Relaxed structures: Cmcm Nb2B3(010) on P-43m Cu3NbSe4(110)

9 cells of Nb2B3(010) on 2 of Cu3NbSe4(110), with [100] along [1-11]; the film is strained by −1.7% and −2.0% in the plane and +1.1% along its normal. The learned potential PET-MAD placed the film on the substrate, for up to three pairs of terminations. DFT then relaxed up to 6 Å on each side of the interface, with the rest of the substrate held and the rest of the film rigid, and the same atoms of each slab alone.

The interface (108 B, 36 Cu, 84 Nb and 48 Se atoms), relaxed in r2SCAN+rVV10:
276
Lattice="5.6223 7.9511 0 -5.6223 7.9511 0 0 0 56" pbc="T T F"
Se -1.326 8.188 6.974
Se 4.296 8.188 6.974
Cu -2.569 10.069 7.468
Cu 3.053 10.069 7.468
Se -4.226 5.998 8.945
Se 1.396 5.998 8.945
Nb -2.81 7.944 8.943
Nb 2.812 7.944 8.943
Cu 0.006 0.035 8.991
Cu 0.006 7.986 8.991
Se 1.383 2.058 9.083
Se 1.383 10.009 9.083
Cu -2.863 5.951 10.94
Cu 2.759 5.951 10.94
Se -1.397 3.978 10.959
Se -1.414 7.911 10.958
Se 4.208 7.911 10.958
Cu -2.77 9.911 11.003
Cu 2.852 9.911 11.003
Se -1.397 11.929 10.959
Se 1.397 1.975 12.955
Nb -2.811 3.975 12.955
Cu 0 3.976 12.955
Nb 2.811 3.975 12.955
Se -4.225 5.976 12.955
Se 1.397 5.976 12.955
Se 1.397 9.926 12.955
Cu 0 11.927 12.955
Cu -2.811 5.963 14.943
Cu 2.811 5.963 14.943
Se -1.397 7.951 14.93
Se 4.225 7.951 14.93
Cu -2.811 9.939 14.943
Cu 2.811 9.939 14.943
Se -1.397 3.975 14.955
Se -1.397 11.927 14.955
Cu 0 0 16.931
Se 1.397 2 16.931
Se 1.397 5.951 16.931
Nb -2.811 7.951 16.931
Cu 0 7.951 16.931
Nb 2.811 7.951 16.931
Se 1.397 9.951 16.931
Se 1.397 13.902 16.931
Se -1.397 3.975 18.906
Cu -2.811 5.963 18.918
Cu 2.811 5.963 18.918
Se -1.397 7.951 18.931
Se 4.225 7.951 18.931
Cu -2.811 9.939 18.918
Cu 2.811 9.939 18.918
Se -1.397 11.927 18.906
Se 1.397 1.975 20.906
Nb -2.811 3.976 20.906
Cu 0 3.976 20.906
Nb 2.811 3.975 20.906
Se -4.225 5.976 20.906
Se 1.397 5.976 20.906
Se 1.397 9.926 20.906
Cu 0 11.927 20.906
Se -1.397 3.975 22.906
Cu -2.811 5.963 22.894
Cu 2.811 5.963 22.894
Se -1.397 7.951 22.881
Se 4.225 7.951 22.881
Cu -2.811 9.939 22.894
Cu 2.811 9.939 22.894
Se -1.397 11.927 22.906
Cu 0 0 24.882
Se 1.397 2 24.882
Se 1.397 5.951 24.882
Nb -2.811 7.951 24.882
Cu 0 7.951 24.882
Nb 2.811 7.951 24.882
Se 1.397 9.951 24.882
Se 1.397 13.902 24.882
Cu -2.549 5.88 26.673
Se -1.513 11.861 26.691
Cu 2.863 5.907 26.785
Se -1.326 7.954 26.847
Se -1.348 3.91 26.918
Se 4.214 7.955 26.883
Cu -2.796 9.899 26.854
Cu 2.757 9.949 26.877
Cu 0.109 12.133 28.349
Se -4.074 6.233 28.495
Se 1.495 5.839 28.786
Se 1.007 9.928 28.848
Nb 2.64 11.944 28.894
Cu -0.577 4.986 29.006
Se -3.772 9.584 29.082
Nb -2.503 11.73 29.093
Se -1.373 2.093 29.747
Cu 2.169 7.783 29.805
Se -1.032 13.895 29.783
Cu -2.132 6.607 29.903
Nb 0.688 2.675 31.345
Nb 0.055 7.064 31.339
Nb -2.469 8.93 31.322
Nb -0.578 11.547 31.277
Nb 1.219 14.138 31.307
Nb -1.798 4.375 31.381
Nb 2.544 5.375 31.382
Nb 4.403 8.005 31.442
Nb 1.973 9.825 31.366
B -2.148 6.663 32.102
B -0.273 9.308 32.112
B -2.755 11.106 32.127
B 0.366 4.888 32.174
B 2.232 7.59 32.167
B -4.645 8.411 32.163
B 1.615 11.99 32.162
B -1.506 2.245 32.331
B -0.91 13.732 32.311
B -0.887 5.798 33.042
B -3.387 7.545 33.012
B 0.976 8.446 33.036
B -1.507 10.207 33.019
B -0.235 1.375 33.1
B 1.619 4.017 33.056
B 3.469 6.676 33.11
B 2.853 11.096 33.111
B 0.358 12.841 33.071
Nb -0.573 3.589 34.037
Nb -3.069 5.357 33.984
Nb 1.291 6.23 33.995
Nb -1.202 7.989 33.981
Nb 3.167 8.872 34.038
Nb -3.691 9.761 33.978
Nb 0.67 10.642 33.992
Nb -1.826 12.392 34.016
Nb 0.057 15.063 34.02
B -0.253 1.371 34.932
B 1.616 4.02 34.916
B -0.89 5.794 34.909
B 3.48 6.669 34.934
B -3.383 7.554 34.906
B 0.98 8.436 34.907
B -1.514 10.198 34.906
B 2.854 11.095 34.932
B 0.364 12.85 34.923
B -1.512 2.254 35.819
B 0.367 4.911 35.812
B -2.139 6.675 35.804
B 2.227 7.548 35.817
B -4.627 8.441 35.812
B -0.268 9.317 35.803
B -2.764 11.08 35.808
B 1.608 11.973 35.812
B -0.89 13.731 35.813
Nb 0.673 2.696 36.72
Nb -1.825 4.463 36.72
Nb 2.547 5.347 36.72
Nb -4.324 6.23 36.72
Nb 0.049 7.114 36.72
Nb 4.422 7.997 36.72
Nb -2.45 8.88 36.72
Nb 1.923 9.764 36.72
Nb -0.576 11.531 36.72
B -1.512 2.255 37.64
B 0.362 4.905 37.64
B -2.137 6.672 37.64
B 2.236 7.556 37.64
B -4.636 8.439 37.64
B -0.263 9.322 37.64
B -2.762 11.089 37.64
B 1.611 11.973 37.64
B -0.888 13.74 37.64
B -0.263 1.372 38.603
B 1.611 4.023 38.603
B -0.887 5.79 38.603
B 3.485 6.673 38.603
B -3.386 7.556 38.603
B 0.987 8.44 38.603
B -1.512 10.207 38.603
B 2.861 11.09 38.603
B 0.362 12.857 38.603
Nb -0.575 3.58 39.347
Nb -3.073 5.347 39.347
Nb 1.3 6.23 39.347
Nb -1.199 7.997 39.347
Nb 3.174 8.881 39.347
Nb -3.698 9.764 39.347
Nb 0.675 10.648 39.347
Nb -1.824 12.415 39.347
Nb 0.05 15.065 39.347
Nb -0.262 1.372 41.217
Nb 1.612 4.023 41.217
Nb -0.887 5.79 41.217
Nb 3.486 6.673 41.217
Nb -3.385 7.557 41.217
Nb 0.987 8.44 41.217
Nb -1.511 10.207 41.217
Nb 2.861 11.09 41.217
Nb 0.363 12.857 41.217
B -0.574 3.581 41.961
B -3.073 5.348 41.961
B 1.3 6.231 41.961
B -1.199 7.998 41.961
B 3.174 8.881 41.961
B -3.698 9.765 41.961
B 0.675 10.648 41.961
B -1.824 12.415 41.961
B 0.05 15.065 41.961
B 0.674 2.697 42.924
B -1.824 4.464 42.924
B 2.548 5.347 42.924
B -4.323 6.231 42.924
B 0.05 7.114 42.924
B 4.423 7.998 42.924
B -2.449 8.881 42.924
B 1.924 9.765 42.924
B -0.575 11.532 42.924
Nb -1.513 2.255 43.844
Nb 0.361 4.905 43.844
Nb -2.138 6.672 43.844
Nb 2.235 7.555 43.844
Nb -4.636 8.439 43.844
Nb -0.264 9.322 43.844
Nb -2.762 11.089 43.844
Nb 1.61 11.973 43.844
Nb -0.888 13.739 43.844
B 0.674 2.695 44.727
B -1.824 4.462 44.727
B 2.549 5.345 44.727
B -4.323 6.229 44.727
B 0.05 7.112 44.727
B 4.423 7.996 44.727
B -2.449 8.879 44.727
B 1.924 9.763 44.727
B -0.575 11.529 44.727
B -0.575 3.578 45.631
B -3.074 5.345 45.631
B 1.299 6.228 45.631
B -1.2 7.995 45.631
B 3.173 8.879 45.631
B -3.699 9.762 45.631
B 0.674 10.646 45.631
B -1.824 12.413 45.631
B 0.05 15.063 45.631
Nb -0.264 1.37 46.52
Nb 1.61 4.021 46.52
Nb -0.889 5.788 46.52
Nb 3.484 6.671 46.52
Nb -3.388 7.554 46.52
Nb 0.985 8.438 46.52
Nb -1.514 10.205 46.52
Nb 2.859 11.088 46.52
Nb 0.36 12.855 46.52
B -0.576 3.578 47.447
B -3.075 5.345 47.447
B 1.298 6.229 47.447
B -1.201 7.995 47.447
B 3.172 8.879 47.447
B -3.7 9.762 47.447
B 0.673 10.646 47.447
B -1.826 12.413 47.447
B 0.048 15.063 47.447
B 0.673 2.694 48.386
B -1.825 4.461 48.386
B 2.548 5.344 48.386
B -4.324 6.228 48.386
B 0.049 7.111 48.386
B 4.422 7.995 48.386
B -2.45 8.878 48.386
B 1.923 9.761 48.386
B -0.576 11.528 48.386
Nb -1.513 2.254 49.108
Nb 0.361 4.904 49.108
Nb -2.137 6.671 49.108
Nb 2.235 7.555 49.108
Nb -4.636 8.438 49.108
Nb -0.263 9.322 49.108
Nb -2.762 11.089 49.108
Nb 1.611 11.972 49.108
Nb -0.888 13.739 49.108

The strained slab of Cmcm Nb2B3(010) alone (108 B and 72 Nb atoms), relaxed in r2SCAN+rVV10:
180
Lattice="5.6223 7.9511 0 -5.6223 7.9511 0 0 0 30.72" pbc="T T F"
Nb 0.665 2.697 6.486
Nb -1.834 4.464 6.486
Nb 2.539 5.347 6.486
Nb -4.332 6.231 6.486
Nb 0.04 7.114 6.486
Nb 4.413 7.997 6.486
Nb -2.458 8.881 6.486
Nb 1.914 9.765 6.486
Nb -0.584 11.531 6.486
B -1.521 2.255 7.223
B 0.353 4.905 7.223
B -2.146 6.672 7.223
B 2.227 7.556 7.223
B -4.645 8.439 7.223
B -0.272 9.323 7.223
B -2.771 11.09 7.223
B 1.602 11.973 7.223
B -0.897 13.74 7.223
B -0.272 1.372 8.124
B 1.602 4.022 8.124
B -0.897 5.789 8.124
B 3.476 6.672 8.124
B -3.395 7.556 8.124
B 0.978 8.439 8.124
B -1.521 10.206 8.124
B 2.852 11.09 8.124
B 0.353 12.857 8.124
Nb -0.584 3.58 9.083
Nb -3.083 5.347 9.083
Nb 1.29 6.231 9.083
Nb -1.209 7.998 9.083
Nb 3.164 8.881 9.083
Nb -3.708 9.764 9.083
Nb 0.665 10.648 9.083
Nb -1.834 12.415 9.083
Nb 0.04 15.065 9.083
B -0.272 1.372 9.993
B 1.602 4.022 9.993
B -0.897 5.789 9.993
B 3.476 6.672 9.993
B -3.395 7.556 9.993
B 0.977 8.439 9.993
B -1.521 10.206 9.993
B 2.851 11.09 9.993
B 0.353 12.857 9.993
B -1.521 2.255 10.887
B 0.353 4.906 10.887
B -2.146 6.672 10.887
B 2.227 7.556 10.887
B -4.645 8.439 10.887
B -0.272 9.323 10.887
B -2.771 11.09 10.887
B 1.602 11.973 10.887
B -0.897 13.74 10.887
Nb 0.665 2.697 11.799
Nb -1.834 4.464 11.799
Nb 2.539 5.347 11.799
Nb -4.333 6.231 11.799
Nb 0.04 7.114 11.799
Nb 4.413 7.998 11.799
Nb -2.458 8.881 11.799
Nb 1.914 9.764 11.799
Nb -0.584 11.531 11.799
B -1.521 2.255 12.719
B 0.353 4.906 12.719
B -2.146 6.673 12.719
B 2.227 7.556 12.719
B -4.644 8.44 12.719
B -0.271 9.323 12.719
B -2.77 11.09 12.719
B 1.602 11.973 12.719
B -0.896 13.74 12.719
B -0.271 1.373 13.682
B 1.603 4.023 13.682
B -0.896 5.79 13.682
B 3.477 6.674 13.682
B -3.395 7.557 13.682
B 0.978 8.441 13.682
B -1.521 10.207 13.682
B 2.852 11.091 13.682
B 0.353 12.858 13.682
Nb -0.583 3.581 14.426
Nb -3.082 5.348 14.426
Nb 1.291 6.231 14.426
Nb -1.208 7.998 14.426
Nb 3.165 8.881 14.426
Nb -3.707 9.765 14.426
Nb 0.666 10.648 14.426
Nb -1.833 12.415 14.426
Nb 0.042 15.066 14.426
Nb -0.27 1.373 16.296
Nb 1.604 4.023 16.296
Nb -0.895 5.79 16.296
Nb 3.478 6.674 16.296
Nb -3.394 7.557 16.296
Nb 0.979 8.441 16.296
Nb -1.52 10.207 16.296
Nb 2.853 11.091 16.296
Nb 0.354 12.858 16.296
B -0.583 3.581 17.04
B -3.082 5.348 17.04
B 1.291 6.232 17.04
B -1.208 7.998 17.04
B 3.165 8.882 17.04
B -3.706 9.765 17.04
B 0.666 10.649 17.04
B -1.832 12.416 17.04
B 0.042 15.066 17.04
B 0.666 2.698 18.002
B -1.833 4.464 18.002
B 2.54 5.348 18.002
B -4.332 6.231 18.002
B 0.041 7.115 18.002
B 4.414 7.998 18.002
B -2.458 8.882 18.002
B 1.915 9.765 18.002
B -0.584 11.532 18.002
Nb -1.522 2.255 18.923
Nb 0.353 4.906 18.923
Nb -2.146 6.672 18.923
Nb 2.227 7.556 18.923
Nb -4.645 8.439 18.923
Nb -0.272 9.323 18.923
Nb -2.771 11.09 18.923
Nb 1.602 11.973 18.923
Nb -0.897 13.74 18.923
B 0.666 2.696 19.806
B -1.833 4.463 19.806
B 2.54 5.346 19.806
B -4.331 6.229 19.806
B 0.041 7.113 19.806
B 4.414 7.996 19.806
B -2.457 8.88 19.806
B 1.915 9.763 19.806
B -0.583 11.53 19.806
B -0.584 3.579 20.71
B -3.082 5.346 20.71
B 1.29 6.229 20.71
B -1.208 7.996 20.71
B 3.165 8.88 20.71
B -3.707 9.763 20.71
B 0.666 10.646 20.71
B -1.833 12.413 20.71
B 0.041 15.064 20.71
Nb -0.273 1.371 21.599
Nb 1.601 4.021 21.599
Nb -0.898 5.788 21.599
Nb 3.475 6.672 21.599
Nb -3.396 7.555 21.599
Nb 0.977 8.438 21.599
Nb -1.522 10.205 21.599
Nb 2.851 11.089 21.599
Nb 0.352 12.856 21.599
B -0.585 3.579 22.526
B -3.084 5.346 22.526
B 1.289 6.229 22.526
B -1.21 7.996 22.526
B 3.163 8.88 22.526
B -3.708 9.763 22.526
B 0.664 10.646 22.526
B -1.834 12.413 22.526
B 0.04 15.064 22.526
B 0.665 2.695 23.465
B -1.834 4.461 23.465
B 2.539 5.345 23.465
B -4.332 6.228 23.465
B 0.04 7.112 23.465
B 4.413 7.995 23.465
B -2.458 8.879 23.465
B 1.914 9.762 23.465
B -0.584 11.529 23.465
Nb -1.521 2.255 24.186
Nb 0.353 4.905 24.186
Nb -2.146 6.672 24.186
Nb 2.227 7.555 24.186
Nb -4.645 8.439 24.186
Nb -0.272 9.322 24.186
Nb -2.771 11.089 24.186
Nb 1.602 11.973 24.186
Nb -0.897 13.739 24.186
